Relaxed structures: amorphous SiO2/HfO2 with an oxide layer of 50% Al and 50% Pr

Each slab has the added oxide between SiO2 below and HfO2 above. Learned potentials melted, quenched and relaxed it. DFT then relaxed only its middle, for up to 12 steps.

A slab (Al4Hf24O108Pr4Si24), relaxed in r2SCAN:
164
Lattice="10.5 0 0 0 10.5 0 0 0 29" pbc="T T F"
O 2.17 0.05 5.302
O 4.675 0.869 5.327
O 9.89 1.242 5.261
O 7.197 1.579 5.504
O 4.207 8.718 5.663
O 5.341 3.475 5.782
Si 3.661 10.243 5.932
Si 0.76 0.581 5.954
Si 5.706 1.906 6.047
O 4.379 6.017 6.041
O 2.787 3.875 6.143
Si 8.631 1.666 6.254
Si 4.265 4.461 6.496
Si 4.683 7.5 6.654
O 0.191 9.733 6.661
O 8.65 3.185 6.843
O 0.354 4.46 6.812
O 1.183 1.843 6.88
O 6.298 7.531 6.915
Si 1.56 3.396 7.091
O 8.454 5.859 7.218
Si 9.352 4.511 7.447
O 8.646 0.603 7.497
O 3.704 10.429 7.557
O 5.608 1.663 7.664
Si 7.62 7.162 7.802
O 8.622 8.437 7.799
Si 9.533 9.768 7.803
O 3.813 7.754 8.009
O 4.452 4.374 8.12
Si 4.726 0.668 8.587
O 2.054 3.38 8.636
O 9.582 4.357 9.043
Si 3.559 3.438 9.23
O 10.368 9.868 9.177
O 7.241 6.986 9.391
O 3.998 1.868 9.481
O 5.55 10.21 9.533
Si 3.562 7.369 9.575
O 2.024 6.874 9.787
O 4.612 6.31 10.232
O 3.61 8.737 10.437
Si 9.57 4.865 10.538
O 10.04 6.432 10.485
O 3.478 4.109 10.723
O 8.515 8.899 10.705
Si 9.962 9.565 10.694
Si 7.42 7.694 10.863
Si 4.917 9.573 10.9
Si 0.96 7.016 10.993
O 8.101 4.62 11.088
O 0.624 8.582 11.403
O 6.077 8.554 11.351
O 0.141 4.141 11.517
Si 4.503 5.205 11.459
O 10.045 0.362 11.604
O 5.693 4.064 11.74
O 7.572 2.131 11.808
O 4.542 0.05 12.061
Si 7.252 3.693 12.072
O 7.627 6.931 12.228
O 1.471 6.247 12.339
Al 8.888 1.269 12.568
O 4.177 5.914 12.839
Si 0.558 4.951 12.879
Pr 4.271 1.993 13.121
O 1.985 1.516 13.276
O 9.805 5.657 13.545
O 9.962 2.114 13.637
O 8.295 0.029 13.657
O 7.533 3.876 13.656
Pr 0.955 9.94 13.654
Pr 6.836 8.504 13.789
O 1.375 3.957 13.853
Si 0.944 2.396 14.205
O 5.856 0.289 14.567
O 2.735 9.205 14.748
O 5.202 3.539 14.762
Pr 3.513 6.861 14.926
Al 9.71 6.474 15.035
O 10.323 8.394 15.022
Al 7.492 0.629 15.117
Si 6.787 3.672 15.074
O 5.155 8.349 15.277
O 3.724 1.633 15.402
O 8.213 7.368 15.466
O 1.005 1.819 15.706
Hf 4.277 10.198 15.784
O 7.289 2.248 15.853
O 3.058 4.835 15.872
O 7.05 4.91 16.015
Al 3.944 3.28 16.102
O 0.235 5.696 16.133
Si 9.099 8.589 16.145
O 8.22 9.931 16.214
Hf 1.618 4.997 17.314
O 2.857 10.191 17.413
O 5.388 0.279 17.508
O 2.715 3.132 17.473
O 5.121 3.427 17.534
O 4.836 6.633 17.511
O 2.206 7.031 17.479
O 9.848 8.064 17.488
O 0.223 10.468 17.732
Hf 1.314 1.681 17.826
O 0.221 3.419 17.775
Hf 6.322 5.331 17.841
Hf 6.54 1.932 18.009
Hf 1.428 8.787 18.008
O 7.751 6.454 18.328
O 7.51 3.725 18.601
O 8.275 1.385 18.686
Hf 9.377 3.442 19.243
O 2.712 5.104 19.173
Hf 3.879 6.934 19.199
Hf 4.141 10.321 19.199
O 2.823 1.56 19.344
Hf 3.837 3.396 19.275
Hf 9.164 7.217 19.305
Hf 9.356 10.358 19.3
O 2.78 8.71 19.453
O 8.133 8.892 19.537
O 10.187 5.285 19.635
O 0.094 1.732 19.71
O 5.408 1.758 19.688
O 5.25 5.166 19.699
O 0.241 8.693 19.728
O 5.214 8.677 19.72
O 4.156 3.461 21.369
O 9.407 3.454 21.365
O 4.149 6.97 21.373
O 9.401 6.964 21.366
O 4.147 10.468 21.37
O 9.397 10.465 21.364
O 1.434 3.462 21.557
O 6.684 3.463 21.557
O 1.427 6.964 21.564
O 6.676 6.965 21.567
O 1.425 10.465 21.564
O 6.675 10.464 21.566
Hf 0.313 1.714 21.849
Hf 0.318 5.21 21.848
Hf 5.563 1.715 21.852
Hf 5.567 5.212 21.854
Hf 0.312 8.715 21.85
Hf 5.56 8.716 21.858
Hf 8.151 3.459 22.948
Hf 2.9 3.462 22.952
Hf 2.898 6.964 22.955
Hf 8.151 6.962 22.951
Hf 2.896 10.466 22.954
Hf 8.148 10.463 22.95
O 4.191 1.715 23.327
O 9.441 1.709 23.323
O 4.195 5.213 23.323
O 9.446 5.209 23.317
O 4.189 8.72 23.33
O 9.441 8.714 23.321
O 1.749 1.718 23.379
O 7.001 1.716 23.378
O 1.754 5.212 23.378
O 7.006 5.211 23.378
O 1.749 8.715 23.378
O 7.001 8.714 23.381

A slab (Al4Hf24O108Pr4Si24), relaxed in r2SCAN:
164
Lattice="10.5 0 0 0 10.5 0 0 0 29" pbc="T T F"
O 2.688 8.373 5.219
O 8.114 7.74 5.316
O 5.634 8.903 5.258
O 0.233 7.231 5.54
O 8.917 5.226 5.551
O 9.83 2.774 5.763
O 2.514 5.866 5.889
Si 4.132 8.754 5.921
O 1.936 1.716 6.039
O 7.098 3.295 5.967
Si 9.237 6.753 5.979
Si 1.753 7.309 6.066
Si 7.04 8.724 6.063
O 4.581 2.198 6.228
O 4.945 4.82 6.209
Si 8.638 3.799 6.264
O 7.721 10.191 6.282
O 3.812 10.216 6.529
O 10.269 0.332 6.635
Si 0.407 1.832 6.59
Si 5.612 3.394 6.632
Si 3.354 1.25 6.74
Si 3.883 5.871 6.784
O 4.424 7.41 6.809
Si 8.854 0.055 7.394
O 9.16 6.843 7.602
O 6.888 8.104 7.584
O 1.863 7.658 7.686
O 8.757 3.938 7.891
O 0.353 2.418 8.129
O 8.46 1.379 8.244
O 5.71 3.415 8.237
O 3.043 1.366 8.308
O 3.432 5.638 8.339
O 9.001 9.326 8.439
Si 8.254 7.881 8.456
Si 9.342 2.672 8.722
Si 2.546 6.866 8.964
O 3.481 8.074 9.496
Si 3.621 1.393 9.829
Si 5.589 3.844 9.776
O 7.986 7.064 9.797
O 4.553 0.033 9.937
O 5.704 5.468 9.957
O 1.511 6.473 10.124
O 4.356 2.828 10.247
O 9.152 2.714 10.321
Si 4.476 8.942 10.371
O 5.868 8.144 10.464
Si 6.624 6.705 10.612
O 2.42 1.313 10.919
O 6.709 3.369 10.857
Si 8.064 2.826 11.524
Si 1.701 5.914 11.653
O 3.097 5.202 11.783
O 0.505 4.816 11.864
O 3.916 8.937 11.882
O 7.128 6.28 12.053
Si 1.825 1.409 12.427
O 0.221 1.381 12.476
O 7.604 1.587 12.478
O 8.742 3.787 12.629
O 1.36 7.088 12.796
O 5.172 0.59 12.874
Si 10.052 4.586 13.124
Si 3.985 10.004 13.054
O 2.455 0.069 13.21
Pr 4.377 4.014 13.172
O 2.453 2.573 13.366
O 4.853 6.253 13.522
Si 6.647 0.865 13.634
Al 6.654 6.106 13.691
O 9.648 6.035 13.761
Al 9.994 1.868 13.976
Si 0.384 7.088 14.116
O 7.442 10.104 14.129
O 0.178 3.566 14.249
O 6.678 4.494 14.355
O 4.118 9.174 14.431
Al 4.854 7.578 14.598
O 10.359 8.512 14.682
O 6.621 7.475 14.808
O 6.14 1.831 14.877
O 0.517 1.047 15.185
O 8.761 2.014 15.214
O 3.358 4.253 15.246
O 1.14 6.442 15.403
Hf 1.905 2.827 15.508
Pr 1.939 9.715 15.56
O 3.282 1.369 15.825
Hf 7.473 3.482 15.885
Pr 8.119 8.881 15.898
O 4.036 7.252 16.099
O 8.681 5.04 16.406
Hf 5.06 1.252 16.693
Al 9.771 1.529 16.727
O 1.287 4.361 16.808
Hf 3.059 5.538 16.805
O 5.967 9.949 16.783
Hf 10.386 5.811 17.057
O 5.936 3.099 17.154
O 0.878 2.063 17.339
O 9.203 0.009 17.507
O 3.239 9.702 17.477
O 8.569 2.611 17.605
Hf 5.001 8.325 17.619
O 6.82 7.522 17.738
O 1.74 6.751 17.843
O 3.249 3.735 18.019
O 9.49 7.367 17.99
O 4.301 6.23 18.394
O 4.681 1.265 18.691
O 10.249 4.627 18.849
Hf 1.448 3.323 18.852
Hf 8.026 7.143 19.213
Pr 5.064 3.525 19.344
Hf 8.637 0.416 19.434
Hf 8.724 3.492 19.395
Hf 3.265 10.438 19.388
Hf 2.816 7.056 19.503
O 4.503 8.71 19.477
O 9.958 1.902 19.732
O 7.394 5.16 19.786
O 2.236 1.731 19.88
O 7.293 1.862 19.883
O 1.96 8.887 19.945
O 7.761 9.007 19.872
O 2.136 5.218 19.992
O 3.417 0.057 21.557
O 8.667 0.059 21.556
O 3.413 3.567 21.555
O 8.664 3.559 21.557
O 3.419 7.059 21.555
O 8.667 7.062 21.554
O 6.141 0.059 21.748
O 0.894 7.062 21.746
O 0.891 0.061 21.752
O 0.888 3.56 21.752
O 6.138 3.561 21.751
O 6.143 7.062 21.754
Hf 2.004 1.811 22.041
Hf 7.255 1.811 22.041
Hf 2.006 5.311 22.039
Hf 7.255 5.311 22.04
Hf 2.01 8.812 22.04
Hf 7.259 8.811 22.041
Hf 4.675 0.059 23.139
Hf 9.922 0.058 23.14
Hf 4.667 3.561 23.138
Hf 9.918 3.559 23.14
Hf 4.672 7.06 23.14
Hf 9.925 7.06 23.136
O 3.378 1.816 23.509
O 8.627 1.811 23.513
O 3.375 5.314 23.515
O 8.627 5.314 23.511
O 3.383 8.81 23.515
O 8.633 8.812 23.514
O 0.567 1.809 23.568
O 5.818 1.809 23.564
O 0.568 5.311 23.562
O 5.817 5.309 23.565
O 0.574 8.809 23.563
O 5.824 8.812 23.566

A slab (Al4Hf24O108Pr4Si24), relaxed in r2SCAN:
164
Lattice="10.5 0 0 0 10.5 0 0 0 29" pbc="T T F"
O 8.064 9.692 5.188
O 6.904 7.275 5.429
O 8.141 2.042 5.629
O 1.685 6.778 5.699
O 9.667 7.594 5.703
O 1.143 9.414 5.693
O 4.306 6.373 5.825
Si 8.178 8.204 5.893
O 1.596 1.596 6.006
O 2.412 4.269 6.067
Si 8.206 0.493 6.183
Si 0.683 7.931 6.227
O 10.346 3.455 6.381
Si 2.838 5.842 6.352
Si 5.647 7.048 6.481
Si 0.858 0.258 6.574
Si 1.409 3.101 6.64
O 9.749 0.4 6.697
Si 8.802 3.103 6.706
O 8.108 4.556 6.88
O 5.395 8.51 7.21
O 6.993 0.261 7.277
O 7.948 8.412 7.513
O 6.148 6.028 7.629
O 2.857 6.079 7.946
O 0.767 7.976 7.857
Si 6.639 9.309 7.946
O 8.52 2.298 8.102
O 1.36 10.481 8.097
O 1.627 2.932 8.227
Si 7.375 5.182 8.198
O 8.55 6.161 8.937
Si 0.899 9.18 8.948
O 6.852 3.969 9.132
Si 7.999 2.881 9.514
Si 3.459 5.851 9.456
O 6.212 9.113 9.502
O 3.564 4.219 9.611
O 9.877 8.744 9.641
Si 2.348 3.112 9.655
O 4.841 6.695 9.934
Si 9.115 7.289 10.038
O 2.051 9.035 10.048
O 2.91 1.687 10.172
O 9.233 3.646 10.183
O 7.346 1.862 10.544
O 2.28 6.185 10.504
Si 5.989 7.829 10.519
O 1.205 3.486 10.722
O 7.63 7.476 10.825
O 10.253 6.7 11.114
O 9.977 1.347 11.202
Si 10.255 2.968 11.241
O 5.039 1.995 11.526
Si 3.557 1.422 11.634
Si 2.137 9.322 11.643
Si 1.267 6.513 11.74
Si 6.579 2.22 11.935
O 5.514 8.143 12.021
O 3.372 10.323 11.951
O 0.762 9.903 12.15
Si 9.848 0.166 12.344
O 2.188 7.839 12.327
O 8.666 9.571 12.36
O 6.801 3.74 12.532
O 9.982 3.523 12.687
O 2.871 2.315 12.815
O 6.981 1.145 13.008
O 1.452 5.601 13.043
O 6.699 6.217 13.338
Pr 4.085 6.344 13.276
Hf 7.369 8.329 13.297
O 10.008 0.859 13.79
Si 7.058 4.731 13.836
Si 3.295 2.489 14.4
Al 6.199 0.808 14.48
Pr 0.475 4.038 14.499
O 6.33 9.537 14.611
O 4.607 1.58 14.684
O 3.246 4.083 14.726
O 8.554 7.678 14.665
O 8.393 4.304 14.771
O 1.9 1.96 15.08
O 6.007 4.308 15.068
O 4.404 7.061 15.243
Hf 0.525 0.518 15.402
O 1.45 9.271 15.392
O 7.269 1.625 15.646
Al 7.291 3.373 15.898
O 9.852 1.997 16.348
Al 8.74 8.156 16.311
O 9.327 9.858 16.263
Pr 5.17 8.803 16.712
Al 8.394 0.789 16.825
Pr 4.112 5.311 16.821
Hf 1.164 8.683 17.224
O 10.114 7.413 17.252
O 7.306 7.865 17.265
O 2.537 7.301 17.466
O 6.981 3.333 17.606
O 1.314 0.208 17.714
O 4.104 0.181 17.729
O 6.838 0.169 17.684
O 4.252 3.208 17.746
O 1.597 3.559 17.805
Hf 5.357 1.678 18.242
Hf 0.179 2.2 18.266
O 5.048 7.056 18.267
O 9.134 0.822 18.508
O 8.5 5.807 18.941
O 9.529 3.42 19.181
Hf 6.871 7.145 19.168
Hf 2.761 0.142 19.331
Hf 2.841 3.46 19.349
O 3.576 5.255 19.309
Hf 10.063 6.96 19.319
Hf 7.679 3.869 19.418
Hf 2.961 7.153 19.479
O 1.111 8.477 19.466
Hf 7.8 10.28 19.52
O 8.79 8.534 19.55
O 3.962 1.727 19.775
O 6.672 1.871 19.843
O 3.642 8.97 19.774
O 1.347 1.811 19.887
O 6.303 5.309 19.947
O 1.003 5.705 19.896
O 6.289 8.95 19.914
O 2.346 0.114 21.523
O 7.595 0.12 21.531
O 2.346 3.621 21.524
O 7.601 3.618 21.532
O 2.35 7.117 21.524
O 7.601 7.111 21.529
O 5.07 0.12 21.726
O 10.316 0.117 21.715
O 5.071 3.617 21.717
O 10.322 3.621 21.728
O 5.074 7.117 21.725
O 10.322 7.121 21.721
Hf 0.931 1.867 22.004
Hf 6.186 1.869 22.015
Hf 0.937 5.371 22.009
Hf 6.188 5.366 22.012
Hf 0.935 8.871 22.005
Hf 6.184 8.868 22.012
Hf 3.595 0.117 23.11
Hf 8.849 0.117 23.112
Hf 3.598 3.617 23.108
Hf 8.849 3.618 23.119
Hf 3.598 7.116 23.111
Hf 8.851 7.117 23.113
O 2.299 1.867 23.476
O 4.74 1.872 23.536
O 7.552 1.871 23.491
O 9.994 1.863 23.532
O 2.3 5.372 23.486
O 4.742 5.363 23.531
O 7.552 5.367 23.49
O 9.996 5.372 23.537
O 2.303 8.869 23.48
O 4.744 8.867 23.536
O 7.555 8.867 23.482
O 9.997 8.87 23.533

A slab (Al4Hf24O108Pr4Si24), relaxed in r2SCAN:
164
Lattice="10.5 0 0 0 10.5 0 0 0 29" pbc="T T F"
O 3.106 8.949 5.252
O 0.48 10.253 5.281
O 5.95 8.423 5.403
O 4.925 0.256 5.732
O 8.492 9.428 5.839
Si 4.584 9.181 5.929
O 8.967 1.576 5.981
Si 1.683 9.349 5.975
O 7.892 6.78 6.078
Si 9.61 0.079 6.159
Si 7.364 8.308 6.247
O 0.907 7.991 6.368
O 6.48 2.259 6.495
O 8.209 4.13 6.671
O 10.202 5.732 6.79
Si 5.309 1.259 6.936
Si 8.014 2.541 6.903
Si 8.597 5.654 7.022
O 3.987 2.076 7.305
O 2.145 10.183 7.287
Si 0.682 6.831 7.446
O 4.511 8.769 7.524
O 10.131 0.107 7.717
O 2.105 6.207 7.818
O 7.072 8.589 7.83
O 5.833 0.377 8.199
Si 1.116 0.447 8.28
O 1.533 2.036 8.265
O 8.243 2.182 8.475
Si 3.064 2.583 8.503
Si 5.747 9.278 8.469
O 3.358 4.165 8.57
O 8.265 6.064 8.572
O 0.012 7.313 8.851
Si 2.675 5.5 9.138
Si 9.069 7.149 9.551
O 1.128 10.226 9.698
O 3.449 1.851 9.927
O 3.849 6.429 9.883
Si 8.556 2.376 10.015
O 8.633 8.671 10.034
O 5.372 8.776 9.97
O 1.494 4.923 10.13
O 9.808 3.346 10.367
O 8.752 0.868 10.547
O 7.145 3.007 10.517
Si 4.893 7.351 10.753
O 9.046 6.309 10.942
O 6.343 6.605 11.043
Si 0.629 3.957 11.143
Si 8.841 9.879 11.143
Si 1.293 9.503 11.161
O 1.541 7.971 11.348
Si 2.786 1.639 11.415
O 1.465 2.573 11.577
O 2.472 0.039 11.726
Si 7.693 6.198 11.881
O 10.288 9.74 11.876
Si 6.697 3.476 11.982
O 5.208 4.116 12.025
O 4.315 7.934 12.151
O 7.655 9.776 12.254
O 7.676 4.686 12.449
Pr 5.279 0.112 12.484
O 3.849 1.937 12.551
O 0.389 4.638 12.564
O 6.848 2.174 12.927
O 8.12 7.187 13.066
Pr 0.205 7.056 13.28
Si 4.659 4.588 13.484
O 3.096 4.82 13.614
Al 7.619 8.713 13.704
O 5.466 6.018 13.838
Al 4.734 7.611 13.84
O 5.925 8.862 14.026
Pr 1.627 3.23 14.324
O 1.438 8.767 14.365
O 5.305 0.84 14.649
O 5.334 3.816 14.749
O 2.251 0.91 14.83
O 8.869 9.048 14.843
Hf 6.816 2.246 15.002
O 10 5.927 15.048
Si 1.594 9.993 15.328
O 8.416 1.069 15.414
O 4.1 7.309 15.467
O 7.614 3.915 15.899
Al 9.212 4.735 15.94
Si 9.087 10.202 15.945
Hf 5.6 5.746 16.002
Hf 4.051 1.046 16.141
O 10.49 3.455 16.075
O 3.24 2.862 16.195
O 7.133 6.92 16.227
O 0.224 10.32 16.251
O 2.849 9.757 16.468
O 5.978 1.946 16.82
Al 3.719 8.163 17.029
O 8.348 9.739 17.39
O 5.196 9.492 17.496
O 5.385 4.452 17.655
O 5.013 6.985 17.687
Hf 6.799 8.211 17.725
O 8.931 4.795 17.753
O 2.258 7.825 17.993
Hf 7.124 3.143 18.083
Hf 0.071 3.355 18.094
O 1.793 4.74 18.053
Hf 3.179 3.226 18.178
O 3.917 1.279 18.28
O 9.003 2.049 18.324
O 1.514 2.083 18.501
Pr 1.746 10.184 18.816
O 7.138 6.874 19.164
Hf 5.223 0.157 19.343
Hf 8.545 0.314 19.313
O 6.746 1.567 19.339
Hf 1.805 6.356 19.292
Hf 5.227 5.697 19.403
O 10.398 7.028 19.428
Hf 8.894 5.831 19.495
O 6.962 9.488 19.655
O 10.224 9.866 19.738
O 3.882 4.064 19.817
O 7.03 4.322 19.773
O 10.318 4.291 19.874
O 3.629 6.68 19.904
O 3.647 9.581 19.891
O 1.747 0.243 21.473
O 5.248 0.243 21.477
O 8.748 0.244 21.476
O 1.749 5.495 21.482
O 5.248 5.491 21.479
O 8.751 5.495 21.479
O 1.751 2.968 21.671
O 5.25 2.964 21.673
O 8.751 2.968 21.676
O 1.751 8.216 21.674
O 5.251 8.214 21.671
O 8.749 8.216 21.673
Hf 0.001 4.083 21.964
Hf 3.501 4.081 21.962
Hf 7.001 4.08 21.961
Hf -0.001 9.331 21.957
Hf 3.502 9.329 21.956
Hf 7.001 9.331 21.96
Hf 1.75 1.493 23.059
Hf 5.249 1.492 23.062
Hf 8.75 1.493 23.062
Hf 1.749 6.745 23.067
Hf 5.25 6.743 23.063
Hf 8.749 6.744 23.064
O 0 0.198 23.429
O 3.5 0.197 23.427
O 7.001 0.197 23.434
O -0.001 5.449 23.438
O 3.502 5.448 23.435
O 7 5.448 23.432
O 0.003 2.638 23.486
O 3.5 2.639 23.487
O 6.999 2.638 23.488
O -0.001 7.891 23.486
O 3.501 7.89 23.487
O 6.998 7.889 23.487

A slab (Al4Hf24O108Pr4Si24), relaxed in r2SCAN:
164
Lattice="10.5 0 0 0 10.5 0 0 0 29" pbc="T T F"
O 5.563 3.87 5.194
O 8.309 4.967 5.209
O 2.836 3.386 5.429
O 0.028 6.51 5.468
O 0.514 9.245 5.584
O 0.252 3.848 5.692
O 1.137 1.319 5.886
Si 7.028 4.199 5.896
Si 9.777 5.136 5.931
O 6.629 0.207 6.089
O 9.182 0.542 6.108
O 7.637 2.713 6.105
Si 4.324 3.213 6.071
O 4.456 1.588 6.199
Si 1.472 2.885 6.165
O 4.326 9.26 6.248
Si 0.607 7.782 6.298
Si 0.201 0.11 6.419
Si 5.103 0.162 6.641
Si 7.81 1.194 6.604
O 2.194 7.564 6.616
O 6.644 5.121 7.191
Si 3.623 8.075 7.187
O 4.559 6.758 7.401
O 4.365 4.037 7.493
O 9.522 5.233 7.518
O 10.154 7.907 7.622
O 1.792 2.909 7.757
Si 5.218 5.362 7.96
O 0.399 10.289 8.041
O 5.194 0.178 8.248
O 7.838 1.337 8.206
O 3.38 8.829 8.613
Si 10.381 8.952 8.854
Si 9.429 4.751 9.048
Si 1.809 3.892 9.06
O 2.249 5.431 9.063
O 8.141 3.795 9.21
Si 4.24 9.98 9.365
Si 7.695 2.274 9.502
O 5.384 5.369 9.526
O 0.232 3.941 9.56
O 9.049 9.281 9.767
O 3.233 0.599 9.88
O 0.909 8.321 9.896
O 9.255 6.043 10.05
O 6.179 2.381 10.113
O 2.725 3.183 10.198
O 5.043 9.256 10.599
O 8.623 1.696 10.696
Si 2.923 1.761 10.943
Pr 1.792 6.66 10.919
Si 5.495 5.672 11.077
O 6.908 6.352 11.364
Si 9.151 9.268 11.383
Si 8.518 6.228 11.506
O 4.306 6.758 11.456
Si 5.644 2.686 11.621
O 1.612 1.388 11.725
O 4.267 1.907 11.893
O 5.353 4.275 11.884
Si 4.465 8.425 11.893
O 8.845 7.775 12.006
O 2.903 8.826 12.033
O 10.493 9.819 12.032
O 7.977 10.19 12.128
Si 8.217 1.323 12.22
O 9.013 5.128 12.522
O 6.872 2.196 12.623
Al 1.393 9.206 12.877
Al 0.674 1.52 13.138
O 9.399 1.789 13.212
O 5.369 8.427 13.185
O 1.044 7.53 13.295
O 1.302 2.908 13.965
O 1.337 0.067 14.073
Pr 7.419 8.54 14.172
Pr 8.492 4.032 14.464
O 6.84 5.408 14.545
O 0.328 5.218 14.895
Al 0.857 6.909 14.917
O 7.308 0.046 15.019
Si 1.217 3.876 15.239
Pr 4.919 5.803 15.556
O 2.522 7.034 15.646
O 2.702 4.286 15.785
O 10.169 7.881 15.828
Hf 1.883 0.43 15.996
O 6.423 7.671 16.044
O 6.236 2.712 16.189
O 0.181 3.015 16.239
Al 6.753 1.014 16.3
O 3.035 9.45 16.428
O 2.994 1.835 16.496
Si 2.85 7.941 16.96
O 5.648 0.003 17.44
O 0.604 10.382 17.443
O 7.981 1.549 17.544
O 4.286 7.457 17.605
Hf 3.022 3.478 17.715
O 4.836 4.752 17.654
Hf 10.098 8.536 17.687
Hf 6.292 8.552 17.752
O 8.206 9.268 17.817
O 8.308 4.325 17.882
O 1.232 4.781 17.921
O 1.566 7.77 17.966
Hf 6.474 3.143 18.159
Hf 10.214 3.311 18.226
O 4.526 2.388 18.603
O 1.567 2.347 18.678
O 9.799 6.946 18.921
O 6.589 6.941 18.985
Hf 8.203 0.424 19.239
Hf 4.881 0.592 19.324
Hf 1.098 0.556 19.376
O 9.796 1.728 19.434
Hf 8.213 5.711 19.37
Hf 4.634 5.965 19.369
Hf 1.347 6.098 19.395
O 2.996 10.281 19.634
O 6.651 1.722 19.651
O 3.072 4.527 19.707
O 10.037 9.675 19.741
O 6.471 4.53 19.815
O 6.404 9.648 19.772
O 10.004 4.565 19.865
O 3.054 7.019 19.858
O 1.24 0.409 21.442
O 4.745 0.406 21.441
O 8.243 0.41 21.442
O 1.249 5.659 21.455
O 4.748 5.658 21.455
O 8.251 5.663 21.461
O 1.244 3.132 21.646
O 4.747 3.131 21.643
O 8.247 3.135 21.65
O 1.249 8.379 21.639
O 4.747 8.377 21.639
O 8.248 8.382 21.647
Hf 2.997 4.247 21.935
Hf 6.496 4.249 21.94
Hf 9.997 4.25 21.942
Hf 2.998 9.495 21.921
Hf 6.496 9.495 21.925
Hf 9.999 9.497 21.923
Hf 1.244 1.657 23.029
Hf 4.745 1.657 23.028
Hf 8.244 1.657 23.031
Hf 1.25 6.913 23.037
Hf 4.748 6.911 23.038
Hf 8.25 6.914 23.043
O 2.995 0.364 23.393
O 6.494 0.363 23.398
O 9.992 0.362 23.398
O 3 5.616 23.41
O 6.498 5.616 23.415
O 10.005 5.616 23.418
O 2.995 2.805 23.459
O 6.494 2.804 23.462
O 9.995 2.804 23.464
O 2.998 8.061 23.457
O 6.496 8.059 23.459
O 10.002 8.06 23.457

A slab (Al4Hf24O108Pr4Si24), relaxed in r2SCAN:
164
Lattice="10.5 0 0 0 10.5 0 0 0 29" pbc="T T F"
O 8.124 0.929 5.235
O 9.106 3.44 5.436
O 7.974 6.078 5.379
O 5.513 0.102 5.548
O 0.269 1.223 5.507
O 7.489 8.835 5.452
Si 9.298 1.867 5.873
Si 7.098 10.354 5.897
O 2.879 0.58 6.047
O 4.642 2.486 6.14
Si 7.268 7.373 6.133
Si 8.251 4.642 6.157
O 5.643 7.14 6.172
O 1.047 9.253 6.312
Si 1.318 0.357 6.428
Si 4.408 0.924 6.432
O 6.774 4.021 6.357
O 4.247 4.987 6.394
O 2.831 7.26 6.491
Si 5.257 3.793 6.826
Si 4.265 6.544 6.814
Si 1.547 7.996 7.218
O 7.22 0.104 7.509
O 9.171 1.807 7.493
O 9.016 5.047 7.547
O 0.276 7.023 7.501
O 8.074 7.434 7.566
O 4.71 0.629 8.022
O 1.049 0.831 7.964
Si 9.333 6.546 8.121
O 5.75 8.758 8.325
O 5.366 3.629 8.439
O 4.401 6.579 8.436
Si 10.263 1.562 8.646
O 2.059 8.61 8.625
Si 6.03 10.327 8.562
O 2.837 3.448 8.999
O 0.194 2.971 9.31
Si 5.15 7.673 9.364
O 9.523 0.557 9.666
Si 4.348 3.448 9.684
O 9.293 6.514 9.695
O 6.752 0.202 9.965
Si 1.635 3.23 10.12
O 4.065 8.572 10.114
Si 2.478 8.391 10.164
O 4.779 2.178 10.526
O 1.965 6.923 10.527
O 6.057 7.077 10.58
Si 8.221 0.501 10.663
Pr 9.168 4.563 10.657
O 4.249 4.7 10.744
O 1.039 4.622 10.819
O 8.22 2.114 11.157
O 1.805 2.194 11.288
O 2.231 9.274 11.515
Si 1.384 5.989 11.7
O 8.482 9.945 11.811
Al 4.783 1.887 12.232
Si 5.828 7.203 12.219
O 10.497 6.456 12.335
Si 4.005 4.79 12.363
O 7.821 4.219 12.506
O 4.831 8.444 12.527
Si 3.485 9.387 12.638
O 3.835 0.477 12.654
Si 7.714 2.579 12.687
O 2.59 5.549 12.687
O 5.182 5.821 12.847
O 6.349 1.838 12.937
O 3.964 3.303 12.988
O 7.285 7.167 12.954
Pr 9.396 8.49 13.276
Pr 1.747 1.644 13.598
O 8.911 2.158 13.699
O 2.764 9.043 14.028
O 10.405 0.057 14.053
Hf 7.663 5.491 14.27
Si 9.213 0.934 14.734
O 6.482 4.009 14.755
O 9.411 4.803 14.77
O 7.908 0.06 15.057
O 1.66 3.457 15.177
O 8.726 7.44 15.33
O 2.954 0.852 15.423
O 5.292 9.585 15.412
Al 3.57 9.715 15.436
O 1.26 6.632 15.777
Hf 0.466 4.859 15.931
O 9.776 1.576 16.117
O 7.171 5.812 16.341
Hf 6.433 0.17 16.462
O 5.622 1.979 16.573
Hf 6.323 3.9 16.684
Pr 3.108 2.566 16.841
Si 8.368 6.833 16.791
O 3.04 8.767 16.848
Al 1.503 7.942 16.856
O 9.675 6.012 17.44
O 4.606 4.468 17.598
O 0.427 9.275 17.559
O 7.969 3.553 17.683
Hf 9.976 0.695 17.857
O 1.065 4.163 17.903
O 8.019 10.406 17.934
O 7.746 7.753 17.952
O 4.896 10.246 18.008
O 1.337 1.418 18.106
Al 3.93 8.792 18.422
O 1.741 7.262 18.534
O 4.597 7.253 18.846
Hf 0.36 5.873 19.139
O 9.733 2.09 19.32
O 3.304 2.219 19.351
Hf 4.518 5.421 19.383
Hf 8.032 9.004 19.414
O 6.454 2.018 19.52
Hf 1.247 2.856 19.493
Hf 0.945 8.867 19.527
Hf 4.861 0.986 19.591
Hf 7.995 3.231 19.567
O 9.92 7.511 19.786
O 2.896 9.54 19.794
O 9.811 10.018 19.905
O 2.592 4.744 19.969
O 6.343 4.685 19.967
O 9.852 4.433 20.053
O 6.314 9.749 20.072
O 1.059 0.8 21.629
O 4.559 0.807 21.625
O 8.059 0.807 21.627
O 1.063 6.05 21.632
O 4.56 6.058 21.63
O 8.059 6.06 21.633
O 1.061 3.524 21.823
O 4.56 3.532 21.826
O 8.063 3.533 21.821
O 1.06 8.774 21.814
O 4.561 8.781 21.828
O 8.059 8.781 21.826
Hf 2.81 4.646 22.115
Hf 6.311 4.65 22.111
Hf 9.813 4.648 22.114
Hf 2.809 9.894 22.107
Hf 6.309 9.898 22.113
Hf 9.81 9.896 22.108
Hf 1.059 2.057 23.214
Hf 4.559 2.059 23.211
Hf 8.06 2.063 23.21
Hf 1.06 7.311 23.212
Hf 4.559 7.309 23.216
Hf 8.059 7.313 23.217
O 2.808 0.764 23.579
O 6.307 0.769 23.582
O 9.809 0.767 23.581
O 2.808 3.206 23.643
O 6.312 3.21 23.635
O 9.81 3.209 23.64
O 2.812 6.017 23.587
O 6.308 6.019 23.585
O 9.81 6.019 23.585
O 2.805 8.459 23.638
O 6.31 8.461 23.645
O 9.813 8.461 23.637
